Relaxed point defects in Ba2DyCu3O6 (P4/mmm)

Each is one defect in a periodic cell, named by the atoms that it adds and removes. Nearby atoms may have rearranged, and its site needn't be the most stable one. Unless it was free, the lattice is the bulk crystal's, which may come from another functional.

One interstitial O atom (Ba4Cu6Dy2O13), relaxed in r2SCAN with the lattice free:
25
Lattice="-3.827 3.8875 0 -7.6539 0 0 19.1348 0 11.8116" pbc="T T T"
Cu -7.61 0.046 0.001
O -7.61 1.919 0.001
Cu -7.61 3.793 0.001
O -3.783 0.147 1.791
O -3.783 3.692 1.79
Ba -5.759 1.919 2.267
Ba -1.808 1.919 2.267
Cu -3.783 3.853 4.312
Cu 0.044 3.873 4.312
O 0.044 1.919 4.45
O 3.871 1.919 4.506
O -1.87 3.863 4.485
O 1.957 3.863 4.485
Dy 1.957 1.919 5.907
Dy 5.784 1.919 5.907
O 7.698 1.919 7.307
O 1.957 3.863 7.329
O 5.784 3.863 7.329
O 3.871 1.919 7.364
Cu 3.871 3.873 7.502
Cu 7.698 3.853 7.502
Ba 9.673 1.919 9.547
Ba 13.376 1.919 9.547
O 15.352 0.147 10.023
O 7.698 3.692 10.023
